Relaxed structures from a DFT study of an O vacancy holding one H in amorphous In-Ga-Zn oxide (In:Ga:Zn = 10:1:1)

They can include metastable forms and reference structures, such as a clean host or a free molecule. Learned potentials proposed many of the starting structures, and made any amorphous part.

A periodic cell (Ga6HIn60O104Zn6, charge +1), relaxed in r2SCAN:
177
Lattice="13.3139 0 0 0 13.3139 0 0 0 13.3139" pbc="T T T"
O 12.527 2.191 0.071
O 2.439 4.879 0.132
O 1.822 7.754 0.093
Zn 10.83 5.677 0.215
In 13.006 7.849 0.163
O 8.661 10.703 0.156
In 6.244 3.425 0.272
In 6.315 6.724 0.292
O 1.912 2.395 0.538
In 6.685 9.686 0.47
O 12.728 5.682 0.81
In 10.167 9.51 0.813
O 6.159 11.718 0.792
O 4.838 8.38 0.923
In 8.2 12.661 0.92
O 10.098 0.235 0.982
In 2.915 9.587 0.98
O 4.674 2.285 1.078
In 12.988 11.393 1.099
O 4.928 5.395 1.199
In 0.541 1.117 1.385
In 3.074 6.507 1.369
O 9.626 3.132 1.654
Ga 8.537 4.707 1.677
In 3.02 3.476 1.991
O 10.045 5.762 2.003
O 1.302 10.56 1.97
O 11.334 10.704 2.224
O 7.037 3.611 2.29
O 7.452 6.313 2.278
O 6.99 0.408 2.392
O 12.7 7.993 2.374
O 12.873 13.062 2.493
O 2.749 8.174 2.647
O 6.498 9.645 2.623
O 3.778 10.682 2.745
In 5.379 12.056 2.665
O 2.224 5.251 2.828
O 9.379 8.903 2.768
In 10.833 12.766 2.949
In 5.697 1.987 2.97
In 11.926 5.818 2.956
O 8.888 11.945 3.14
O 12.113 3.578 3.154
In 5.889 5.219 3.208
O 4.319 0.408 3.296
O 1.643 1.966 3.267
Ga 10.373 2.887 3.294
In 4.775 8.696 3.331
O 4.438 3.648 3.554
In 11.336 9.068 3.618
Ga 2.104 10.886 3.611
In 1.083 7.864 3.845
In 8.562 7.016 3.855
In 8.025 10.197 3.876
O 10.014 1.212 4.019
O 4.743 6.73 4.038
Ga 2.838 0.847 4.237
In 7.918 0.164 4.327
O 10.559 7.05 4.364
O 13.131 6.368 4.53
O 6.506 11.757 4.508
O 1.935 12.529 4.481
In 0.226 3.035 4.569
O 9.603 4.008 4.566
In 3.265 5.361 4.713
O 6.781 1.937 4.822
O 1.188 9.784 4.808
O 7.108 5.465 4.998
O 11.491 12.346 4.966
Zn 7.791 3.634 5.222
O 7.988 8.574 5.242
O 4.474 9.64 5.206
O 1.679 4.205 5.455
O 2.2 7.091 5.516
In 0.119 12.692 5.452
O 11.62 9.364 5.641
O 12.958 1.401 5.821
O 3.449 1.566 5.777
In 10.619 0.626 6.094
O 12.428 4.088 6.132
Ga 10.608 4.191 6.139
In 5.4 11.237 6.216
O 8.711 13.108 6.229
O 4.374 4.236 6.279
In 0.565 5.792 6.426
In 10.811 7.552 6.365
In 5.402 1.968 6.476
In 3.275 8.624 6.541
Zn 2.768 3.147 6.699
In 5.879 5.489 6.883
O 10.018 5.702 6.947
In 13.234 9.636 6.905
O 10.13 2.61 6.992
H 7.075 10.428 7.011
O 6.991 3.424 7.083
O 5.862 13.162 7.115
In 7.52 8.553 7.314
O 0.364 11.71 7.302
O 4.492 7.18 7.404
O 12.686 7.357 7.39
In 12.654 2.343 7.796
O 1.733 9.252 7.824
O 4.219 10.553 7.815
O 9.548 8.314 7.923
O 11.423 0.452 8.024
O 1.436 2.914 8.019
O 7.304 6.523 7.981
In 7.83 12.542 7.995
O 1.81 5.891 8.13
O 4.551 1.936 8.447
In 8.507 2.813 8.359
O 2.805 13.157 8.378
In 2.252 11.183 8.524
O 12.449 4.152 8.848
In 9.285 6.171 8.822
Ga 3.399 6.613 8.876
Zn 12.897 12.66 8.887
O 12.087 9.652 8.965
Zn 10.133 9.87 8.982
In 4.801 13.152 9.054
O 8.505 0.905 9.237
O 4.896 5.38 9.202
O 9.291 11.6 9.198
O 6.785 8.825 9.291
In 2.196 1.546 9.395
In 12.481 7.593 9.448
O 6.521 11.867 9.5
O 0.085 1.19 9.576
O 9.546 4.154 9.582
In 1.171 4.521 9.585
Zn 10.346 0.092 9.701
In 5.011 3.366 9.809
In 5.152 10.035 9.753
O 3.869 8.291 9.9
In 6.159 6.944 9.975
O 7.088 3.19 10.06
O 10.791 6.736 10.224
O 0.978 11.375 10.216
O 2.881 3.476 10.351
O 3.947 11.648 10.444
In 11.426 3.802 10.595
O 2.39 6.256 10.589
O 11.8 12.387 10.647
O 8.099 6.314 10.664
O 9.737 9.609 10.94
O 5.281 0.794 11.039
In 7.352 1.239 11.007
In 12.533 10.413 10.968
In 8.161 11.006 11.034
O 0.144 8.31 11.14
O 10.882 1.725 11.171
O 0.012 4.326 11.337
In 2.296 8.271 11.339
O 2.077 0.895 11.367
In 8.37 4.304 11.418
In 12.837 0.791 11.58
In 9.362 7.713 11.627
O 6.227 10.28 11.718
In 3.642 5.087 11.786
O 5.285 6.411 11.804
In 2.237 12.11 11.806
O 4.899 3.376 11.979
In 5.398 12.212 12.147
O 7.687 12.812 12.079
O 10.322 4.273 12.345
O 2.596 10.107 12.35
In 3.63 1.603 12.607
O 8.021 2.421 12.602
O 12.275 9.954 13.038
O 7.822 8.058 13.078
O 0.453 12.83 13.072
O 10.818 7.669 13.193
O 3.698 12.864 13.176
In 10.244 2.099 13.251
In 0.482 4.042 13.279
O 7.657 5.008 13.295

A periodic cell (Ga6HIn60O104Zn6, charge +1), relaxed in HSE06:
177
Lattice="13.3139 0 0 0 13.3139 0 0 0 13.3139" pbc="T T T"
O 12.531 2.204 0.069
O 2.446 4.878 0.126
O 1.806 7.749 0.092
Zn 10.848 5.686 0.206
In 12.998 7.866 0.18
O 8.65 10.685 0.22
In 6.254 3.421 0.264
In 6.294 6.723 0.272
O 1.914 2.399 0.55
In 6.679 9.683 0.477
O 12.741 5.696 0.801
In 10.159 9.508 0.845
O 6.159 11.71 0.814
O 4.824 8.407 0.898
In 8.195 12.643 0.931
O 10.068 0.244 0.997
In 2.917 9.583 0.972
O 4.685 2.298 1.075
In 12.991 11.397 1.08
O 4.925 5.432 1.201
In 0.534 1.125 1.363
In 3.06 6.502 1.37
O 9.626 3.142 1.666
Ga 8.537 4.718 1.678
O 1.322 10.598 1.935
In 3.021 3.466 1.998
O 10.064 5.756 1.988
O 11.346 10.699 2.216
O 7.027 3.614 2.275
O 7.474 6.296 2.3
O 6.986 0.396 2.405
O 12.689 8.001 2.38
O 12.846 13.072 2.434
O 2.736 8.173 2.634
O 6.5 9.59 2.627
In 5.357 12.072 2.667
O 2.239 5.236 2.821
O 9.388 8.912 2.794
O 3.776 10.681 2.758
In 5.707 1.991 2.968
In 11.916 5.828 2.963
In 10.828 12.77 2.951
O 12.1 3.602 3.185
In 5.888 5.224 3.2
O 8.896 11.938 3.176
O 4.308 0.428 3.275
O 1.633 1.975 3.275
Ga 10.363 2.899 3.31
In 4.758 8.701 3.335
O 4.449 3.649 3.534
In 11.336 9.07 3.623
Ga 2.087 10.902 3.591
In 1.081 7.873 3.843
In 8.547 7.033 3.873
In 8.003 10.192 3.866
O 10.017 1.216 4.02
O 4.726 6.729 4.005
Ga 2.837 0.859 4.231
In 7.909 0.149 4.331
O 10.54 7.053 4.377
O 13.131 6.382 4.521
O 6.483 11.745 4.501
O 1.915 12.545 4.465
In 0.222 3.057 4.575
O 9.597 4.007 4.588
In 3.264 5.365 4.705
O 6.771 1.918 4.826
O 1.155 9.794 4.76
O 7.077 5.456 5.006
O 11.511 12.395 4.963
Zn 7.778 3.63 5.237
O 7.962 8.578 5.241
O 4.476 9.62 5.224
O 1.672 4.221 5.455
O 2.197 7.094 5.506
In 0.125 12.726 5.466
O 11.626 9.358 5.636
O 12.99 1.426 5.829
O 3.468 1.567 5.769
In 10.604 0.643 6.096
O 12.428 4.098 6.147
Ga 10.608 4.188 6.157
In 5.422 11.203 6.23
O 8.711 13.108 6.226
O 4.358 4.265 6.265
In 0.566 5.808 6.42
In 10.815 7.553 6.369
In 5.412 1.927 6.49
In 3.285 8.597 6.543
Zn 2.772 3.152 6.684
In 5.871 5.476 6.887
In 13.231 9.653 6.885
O 10.082 2.61 6.981
O 10.047 5.706 6.972
H 7.076 10.407 7.006
O 6.974 3.403 7.096
O 5.869 13.135 7.125
In 7.522 8.53 7.315
O 0.366 11.72 7.289
O 4.471 7.159 7.419
O 12.683 7.371 7.394
In 12.695 2.329 7.799
O 1.738 9.289 7.758
O 4.229 10.567 7.831
O 9.542 8.324 7.905
O 11.447 0.482 8.01
O 1.461 2.892 8.028
O 7.312 6.502 7.971
In 7.836 12.559 7.992
O 1.781 5.891 8.146
In 8.496 2.824 8.374
O 2.832 13.155 8.404
O 4.596 1.917 8.464
In 2.262 11.192 8.49
In 9.293 6.17 8.831
O 12.454 4.091 8.872
Ga 3.386 6.601 8.893
Zn 12.913 12.665 8.886
O 12.09 9.674 8.976
Zn 10.132 9.875 8.992
In 4.823 13.133 9.074
O 8.499 0.916 9.241
O 4.9 5.365 9.199
O 9.301 11.624 9.175
O 6.724 8.786 9.263
In 2.215 1.539 9.41
In 12.459 7.623 9.44
O 6.546 11.839 9.486
O 0.111 1.178 9.607
O 9.552 4.154 9.59
In 1.172 4.505 9.587
Zn 10.354 0.071 9.675
In 5.024 3.358 9.814
In 5.129 10.011 9.766
O 3.811 8.304 9.896
In 6.171 6.906 9.963
O 7.096 3.193 10.081
O 10.77 6.793 10.213
O 1.023 11.382 10.196
O 2.895 3.482 10.334
O 3.987 11.647 10.468
In 11.429 3.758 10.607
O 2.398 6.242 10.598
O 11.823 12.369 10.631
O 8.105 6.31 10.664
O 9.622 9.607 10.911
O 5.324 0.772 11.046
In 7.371 1.236 11.021
In 12.613 10.419 10.961
In 8.113 11.027 10.983
O 0.153 8.314 11.11
O 10.882 1.709 11.2
O 0.013 4.31 11.333
In 2.282 8.259 11.349
O 2.153 0.888 11.365
In 8.382 4.308 11.424
In 12.811 0.77 11.582
In 9.332 7.733 11.634
O 6.223 10.284 11.724
In 3.643 5.071 11.782
O 5.282 6.394 11.784
In 2.27 12.111 11.797
O 4.899 3.364 11.981
O 7.699 12.8 12.085
In 5.413 12.208 12.162
O 10.326 4.274 12.338
O 2.559 10.105 12.355
In 3.653 1.589 12.629
O 8.029 2.425 12.602
O 12.31 9.96 13.016
O 0.454 12.84 13.046
O 7.79 8.047 13.081
O 10.805 7.701 13.187
O 3.718 12.857 13.18
In 10.24 2.1 13.273
In 0.492 4.055 13.269
O 7.648 5.007 13.293

A periodic cell (Ga6HIn60O104Zn6, net moment 1 μB), relaxed in r2SCAN:
177
Lattice="13.3139 0 0 0 13.3139 0 0 0 13.3139" pbc="T T T"
O 7.614 4.923 0.012
O 3.749 12.857 0.02
In 13.047 7.839 0.088
O 8.689 10.685 0.143
O 2.39 4.939 0.192
Zn 10.798 5.74 0.158
O 1.865 7.842 0.154
In 6.354 3.213 0.321
In 6.308 6.647 0.322
O 1.968 2.417 0.408
O 12.484 2.486 0.396
In 6.759 9.565 0.606
In 10.329 9.634 0.718
O 12.694 5.77 0.768
O 10.069 0.269 0.948
O 6.174 11.549 1.006
In 13.029 11.52 0.997
In 8.17 12.652 1.008
O 4.671 2.268 1.147
O 4.892 8.375 1.062
In 2.988 9.626 1.103
In 0.557 1.225 1.291
O 4.868 5.407 1.26
In 3.085 6.553 1.428
O 9.606 3.22 1.595
Ga 8.474 4.707 1.728
In 2.998 3.518 1.944
O 9.984 5.877 1.942
O 1.352 10.729 1.887
O 11.422 10.865 2.183
O 7.404 6.249 2.328
O 12.774 8.04 2.303
O 6.838 0.442 2.403
O 6.988 3.567 2.362
O 12.882 13.173 2.393
O 2.762 8.216 2.712
O 9.57 9.107 2.66
In 5.18 12.183 2.693
O 6.785 9.205 2.768
In 10.851 12.923 2.85
O 2.129 5.293 2.856
In 11.956 5.922 2.873
O 3.729 10.667 2.951
In 5.534 2.014 3.11
O 12.079 3.758 3.136
O 8.896 12.035 3.103
O 1.631 2.071 3.177
Ga 10.358 3.055 3.228
In 5.858 5.192 3.32
O 4.103 0.457 3.381
In 8.81 7.274 3.364
In 4.845 8.672 3.398
O 4.311 3.687 3.605
In 11.568 9.245 3.553
Ga 1.908 10.947 3.627
In 1.09 7.811 3.81
O 9.986 1.357 3.898
O 4.662 6.712 4.037
In 8.092 10.209 3.964
O 10.736 7.23 4.185
In 7.802 0.135 4.302
Ga 2.582 0.872 4.364
O 9.454 4.215 4.355
In 0.185 3.086 4.469
O 13.164 6.306 4.515
O 6.447 11.721 4.48
O 0.738 9.783 4.595
O 1.754 12.498 4.603
In 3.142 5.391 4.717
O 6.678 1.82 4.929
O 11.418 12.563 4.967
O 6.795 5.154 5.202
Zn 7.687 3.495 5.34
O 8.349 8.355 5.26
O 4.687 9.508 5.319
O 1.371 4.321 5.614
O 2.197 7.214 5.567
O 11.345 9.626 5.645
O 0.687 1.503 5.789
O 3.49 1.597 5.777
In 0.016 12.887 5.808
O 11.789 3.051 5.915
In 10.411 1.15 5.971
Ga 10.336 4.179 5.99
In 10.016 11.297 5.984
In 10.53 7.636 6.192
O 8.764 13.073 6.176
In 5.517 11.164 6.326
O 3.95 4.518 6.407
In 0.615 6.077 6.484
In 5.347 1.681 6.647
O 9.189 2.8 6.616
Zn 2.661 3.114 6.578
In 3.408 8.642 6.661
In 13.149 9.575 6.844
O 10.211 5.693 6.907
H 7.058 10.136 6.935
In 5.699 5.331 7.021
O 12.503 7.498 7.145
In 7.459 8.345 7.295
O 5.924 13.024 7.277
O 11.769 0.613 7.403
O 6.488 3.297 7.387
O 0.056 11.601 7.427
O 4.425 7.136 7.588
O 1.714 9.314 7.637
In 12.953 2.364 7.709
O 9.473 8.193 7.938
O 4.254 10.496 7.896
O 7.322 6.319 7.99
O 1.616 3.045 8.139
O 9.972 11.432 8.057
Zn 8.07 12.57 8.148
O 2.841 13.018 8.387
In 8.215 2.81 8.46
O 1.351 6.329 8.474
In 2.126 11.145 8.523
O 4.424 1.776 8.625
Zn 11.737 12.384 8.581
O 12.515 4.188 8.715
In 9.393 6.086 8.793
Zn 10.213 9.699 8.939
O 12.178 9.436 8.976
Ga 3.37 6.713 9.09
O 8.334 0.885 9.172
In 4.891 13.031 9.166
O 4.838 5.317 9.286
In 12.724 7.375 9.335
O 6.73 8.634 9.296
In 2.26 1.471 9.366
O 9.558 4.058 9.518
O 6.964 11.627 9.508
O 0.131 1.343 9.555
In 1.234 4.528 9.669
In 5.229 9.95 9.824
In 4.99 3.287 9.871
O 3.73 8.416 9.926
In 6.258 6.75 9.994
O 10.895 6.755 10.134
O 7.055 3.219 10.224
O 1.306 10.872 10.431
O 2.885 3.47 10.516
In 11.48 3.77 10.497
O 11.83 12.116 10.469
O 4.181 11.627 10.552
O 2.473 6.264 10.723
O 8.213 6.258 10.664
O 9.642 9.655 10.804
In 12.67 10.258 10.884
In 7.459 1.137 11.03
O 5.393 0.719 11.112
O 0.17 8.19 11.193
In 8.084 10.935 11.218
In 12.689 0.531 11.269
O 2.333 0.732 11.272
O 11.055 1.823 11.311
O 13.274 4.501 11.313
In 2.3 8.408 11.424
In 8.427 4.269 11.463
In 9.409 7.726 11.566
O 5.308 6.41 11.823
In 3.693 5.042 11.897
O 6.208 10.178 11.864
In 2.355 12.05 11.856
O 4.949 3.329 12.065
O 7.607 12.761 12.235
O 10.366 4.344 12.274
In 5.422 12.139 12.32
O 2.945 10.139 12.482
In 3.684 1.576 12.62
O 8.119 2.341 12.621
O 0.412 12.931 12.911
O 12.324 9.997 13.006
O 10.84 7.741 13.12
O 7.859 7.964 13.089
In 0.446 4.111 13.248
In 10.357 2.164 13.275

A periodic cell (Ga6HIn60O104Zn6, net moment 1 μB), relaxed in HSE06:
177
Lattice="13.3139 0 0 0 13.3139 0 0 0 13.3139" pbc="T T T"
In 10.371 2.164 0.012
O 7.598 4.932 0.007
O 3.766 12.852 0
O 1.872 7.803 0.138
In 13.051 7.871 0.086
O 2.388 4.936 0.166
Zn 10.81 5.748 0.158
O 8.689 10.685 0.152
In 6.335 3.237 0.31
In 6.283 6.657 0.312
O 1.972 2.412 0.443
O 12.476 2.557 0.489
In 6.752 9.576 0.615
In 10.341 9.662 0.697
O 12.704 5.806 0.76
O 10.048 0.278 0.969
O 4.889 8.421 1.041
In 13.055 11.517 0.996
O 6.187 11.568 1.014
In 8.17 12.649 1.029
In 2.982 9.617 1.088
O 4.68 2.277 1.156
In 0.532 1.24 1.283
O 4.867 5.45 1.277
In 3.062 6.526 1.43
O 9.605 3.23 1.619
Ga 8.463 4.709 1.719
O 9.985 5.87 1.937
O 1.353 10.714 1.903
In 2.993 3.484 1.985
O 11.419 10.871 2.157
O 6.971 3.579 2.343
O 7.407 6.244 2.34
O 12.775 8.084 2.296
O 6.848 0.432 2.431
O 12.869 13.173 2.355
O 9.544 9.1 2.622
O 2.757 8.2 2.69
In 5.199 12.18 2.71
O 6.754 9.229 2.778
In 10.846 12.927 2.846
O 2.16 5.255 2.853
In 11.963 5.937 2.859
O 3.74 10.675 2.913
In 5.561 2.019 3.111
O 8.894 12.03 3.121
O 1.623 2.072 3.203
Ga 10.366 3.081 3.25
O 12.078 3.799 3.19
In 5.847 5.203 3.324
In 8.819 7.269 3.345
O 4.132 0.463 3.389
In 4.825 8.679 3.4
In 11.509 9.24 3.51
O 4.332 3.681 3.607
Ga 1.951 10.966 3.624
In 1.09 7.871 3.812
O 10.023 1.372 3.894
O 4.655 6.723 4.042
In 8.086 10.195 3.966
O 10.734 7.235 4.162
In 7.782 0.104 4.326
Ga 2.61 0.888 4.362
O 9.447 4.209 4.389
In 0.179 3.085 4.501
O 13.194 6.341 4.456
O 6.434 11.704 4.5
O 0.838 9.807 4.637
O 1.765 12.525 4.578
In 3.128 5.415 4.729
O 6.675 1.799 4.94
O 11.427 12.567 4.933
O 6.763 5.12 5.208
O 8.361 8.332 5.243
Zn 7.689 3.477 5.345
O 4.581 9.549 5.3
O 1.347 4.35 5.62
O 2.174 7.217 5.579
O 11.343 9.669 5.568
O 0.651 1.493 5.803
O 3.484 1.632 5.784
In 0.011 12.88 5.755
O 11.774 3.034 5.921
In 10.401 1.172 5.958
Ga 10.341 4.177 6.017
In 10.031 11.322 5.955
In 10.508 7.671 6.159
O 8.779 13.083 6.165
In 5.49 11.142 6.337
O 3.931 4.571 6.427
In 0.546 6.117 6.446
O 9.185 2.812 6.646
Zn 2.651 3.157 6.595
In 5.337 1.653 6.654
In 3.377 8.636 6.669
In 13.169 9.596 6.78
O 10.277 5.711 6.912
H 7.014 10.063 6.898
In 5.72 5.3 7.033
O 12.464 7.606 7.035
In 7.479 8.318 7.306
O 5.887 13.001 7.275
O 11.724 0.571 7.379
O 6.477 3.266 7.399
O 0.067 11.6 7.368
O 4.416 7.148 7.592
In 12.942 2.258 7.721
O 1.707 9.321 7.658
O 9.48 8.196 7.92
O 4.265 10.464 7.917
O 7.36 6.303 7.984
O 9.966 11.414 8.023
O 1.588 2.994 8.145
Zn 8.148 12.552 8.192
O 2.885 13.002 8.386
In 8.206 2.809 8.478
O 0.953 6.253 8.488
In 2.126 11.158 8.497
O 4.432 1.773 8.642
Zn 11.761 12.346 8.559
O 12.44 3.972 8.77
In 9.433 6.072 8.787
Zn 10.217 9.697 8.944
O 12.181 9.46 8.982
O 8.339 0.894 9.194
Ga 3.621 6.753 9.196
In 4.909 13.033 9.18
O 4.965 5.324 9.287
In 12.689 7.418 9.298
O 6.733 8.604 9.298
In 2.271 1.44 9.35
O 0.166 1.143 9.505
O 9.543 4.054 9.542
O 6.999 11.608 9.517
In 1.171 4.504 9.623
In 5.283 9.971 9.83
In 4.997 3.276 9.883
In 6.365 6.736 10.049
O 3.823 8.436 10.036
O 10.884 6.81 10.117
O 7.054 3.217 10.243
O 2.897 3.543 10.446
O 1.274 11.006 10.385
In 11.465 3.697 10.545
O 11.767 12.065 10.459
O 2.493 6.279 10.595
O 4.215 11.628 10.568
O 8.272 6.244 10.687
O 9.605 9.654 10.799
In 12.708 10.264 10.877
In 7.479 1.143 11.05
O 5.438 0.705 11.104
In 12.67 0.445 11.231
O 0.187 8.221 11.192
In 8.093 10.951 11.248
O 2.399 0.769 11.267
O 13.285 4.433 11.315
O 11.094 1.779 11.389
In 2.297 8.385 11.426
In 8.436 4.256 11.478
In 9.414 7.747 11.568
O 5.295 6.362 11.81
In 2.383 12.079 11.822
In 3.649 5.028 11.86
O 6.221 10.21 11.88
O 4.913 3.315 12.069
O 10.368 4.33 12.289
In 5.451 12.163 12.322
O 7.636 12.773 12.253
O 2.786 10.147 12.486
O 8.11 2.358 12.632
In 3.687 1.572 12.663
O 0.4 12.945 12.899
O 12.333 10.011 13
O 10.832 7.762 13.117
O 7.807 7.97 13.058
In 0.444 4.13 13.257

A periodic cell (Ga6HIn60O104Zn6, charge -1), relaxed in r2SCAN:
177
Lattice="13.3139 0 0 0 13.3139 0 0 0 13.3139" pbc="T T T"
O 7.607 4.926 0.013
O 3.753 12.85 0.022
In 13.053 7.854 0.095
O 8.703 10.695 0.133
O 2.399 4.929 0.193
Zn 10.804 5.747 0.162
O 1.874 7.837 0.153
In 6.356 3.21 0.331
In 6.317 6.67 0.326
O 1.962 2.409 0.399
O 12.483 2.514 0.42
In 6.799 9.588 0.646
In 10.328 9.629 0.727
O 12.705 5.783 0.766
O 10.1 0.283 0.91
In 13.024 11.521 1.008
O 6.182 11.567 1.003
In 8.175 12.689 0.994
O 4.656 2.292 1.148
O 4.939 8.416 1.081
In 3.004 9.633 1.095
In 0.546 1.226 1.286
O 4.87 5.44 1.263
In 3.075 6.549 1.43
O 9.591 3.217 1.6
Ga 8.471 4.715 1.726
O 9.989 5.868 1.941
O 1.355 10.728 1.879
In 2.976 3.511 1.952
O 11.416 10.864 2.191
O 7.407 6.259 2.327
O 12.788 8.06 2.303
O 6.801 0.489 2.387
O 6.979 3.582 2.368
O 12.875 13.177 2.396
O 9.578 9.072 2.647
O 2.779 8.218 2.702
In 5.164 12.227 2.676
O 6.824 9.246 2.834
In 10.834 12.932 2.844
O 2.126 5.298 2.857
In 11.972 5.938 2.873
O 3.738 10.687 2.904
O 8.858 12.11 3.001
In 5.505 2.031 3.127
O 12.08 3.78 3.14
O 1.615 2.091 3.164
Ga 10.364 3.072 3.226
In 5.855 5.21 3.317
O 4.048 0.49 3.355
In 8.817 7.251 3.4
In 4.864 8.698 3.4
O 4.297 3.713 3.607
In 11.553 9.24 3.568
Ga 1.937 10.949 3.619
In 1.103 7.835 3.814
O 10.014 1.378 3.896
In 8.171 10.244 4.008
O 4.678 6.736 4.057
O 10.771 7.218 4.177
In 7.776 0.131 4.294
Ga 2.541 0.885 4.385
O 9.462 4.226 4.364
In 0.18 3.09 4.468
O 13.199 6.311 4.506
O 6.374 11.789 4.471
O 0.79 9.793 4.603
O 1.749 12.493 4.596
In 3.144 5.409 4.716
O 6.666 1.831 4.932
O 11.374 12.544 4.97
O 6.771 5.109 5.205
Zn 7.71 3.482 5.312
O 8.394 8.103 5.341
O 4.562 9.575 5.28
O 1.373 4.315 5.613
O 2.205 7.218 5.574
O 0.709 1.472 5.736
O 11.393 9.581 5.662
O 3.503 1.612 5.77
In 13.296 12.862 5.772
O 11.805 3.048 5.922
In 9.89 11.226 5.918
In 10.398 1.123 5.974
Ga 10.35 4.173 6
In 10.501 7.624 6.191
O 8.726 13.141 6.187
In 5.491 11.165 6.301
O 3.925 4.558 6.431
In 0.623 6.074 6.485
O 9.191 2.81 6.619
Zn 2.675 3.124 6.575
In 5.355 1.66 6.655
In 3.404 8.64 6.677
O 10.244 5.678 6.932
In 13.147 9.559 6.851
H 6.937 10.011 6.894
In 5.704 5.315 7.024
O 12.508 7.462 7.179
In 7.463 8.277 7.296
O 5.913 13.009 7.288
O 11.791 0.614 7.391
O 6.456 3.282 7.433
O 0.072 11.596 7.415
O 4.468 7.153 7.591
In 12.959 2.358 7.708
O 1.704 9.292 7.666
O 4.247 10.495 7.901
O 7.329 6.259 8.03
O 9.475 8.171 7.983
O 9.968 11.432 8.007
O 1.62 3.029 8.128
Zn 8.074 12.582 8.127
O 2.839 13.012 8.394
In 8.216 2.814 8.46
O 1.417 6.308 8.46
In 2.109 11.144 8.513
Zn 11.724 12.353 8.534
O 4.418 1.761 8.633
O 12.533 4.188 8.718
In 9.409 6.075 8.809
Zn 10.2 9.719 8.918
O 12.168 9.436 8.98
Ga 3.373 6.703 9.077
O 8.332 0.889 9.174
In 4.887 13.015 9.171
O 4.824 5.315 9.298
In 12.713 7.378 9.342
O 6.743 8.611 9.309
In 2.264 1.466 9.37
O 9.567 4.046 9.531
O 6.982 11.617 9.498
O 0.137 1.36 9.568
In 1.245 4.522 9.664
In 5.244 9.938 9.815
In 4.999 3.28 9.858
O 3.733 8.408 9.918
In 6.265 6.733 10.003
O 7.061 3.224 10.231
O 10.909 6.725 10.165
O 1.286 10.906 10.426
O 11.809 12.111 10.436
O 2.89 3.464 10.51
In 11.491 3.778 10.501
O 4.191 11.611 10.558
O 2.48 6.261 10.735
O 8.224 6.254 10.685
O 9.658 9.659 10.798
In 12.661 10.263 10.881
In 7.458 1.14 11.029
O 5.396 0.71 11.116
O 0.176 8.194 11.188
In 8.091 10.93 11.218
In 12.671 0.51 11.25
O 2.348 0.727 11.274
O 11.065 1.832 11.312
O 13.286 4.506 11.312
In 2.308 8.389 11.42
In 8.434 4.266 11.474
In 9.414 7.735 11.566
O 5.311 6.415 11.832
In 3.704 5.037 11.895
O 6.221 10.172 11.87
In 2.358 12.047 11.855
O 4.958 3.325 12.06
O 7.616 12.763 12.226
O 10.374 4.342 12.285
In 5.43 12.127 12.322
O 2.932 10.129 12.47
In 3.689 1.573 12.625
O 8.115 2.341 12.627
O 0.396 12.931 12.905
O 12.328 10.003 13.004
O 10.851 7.743 13.116
O 7.874 7.978 13.101
In 0.451 4.118 13.247
In 10.369 2.177 13.279
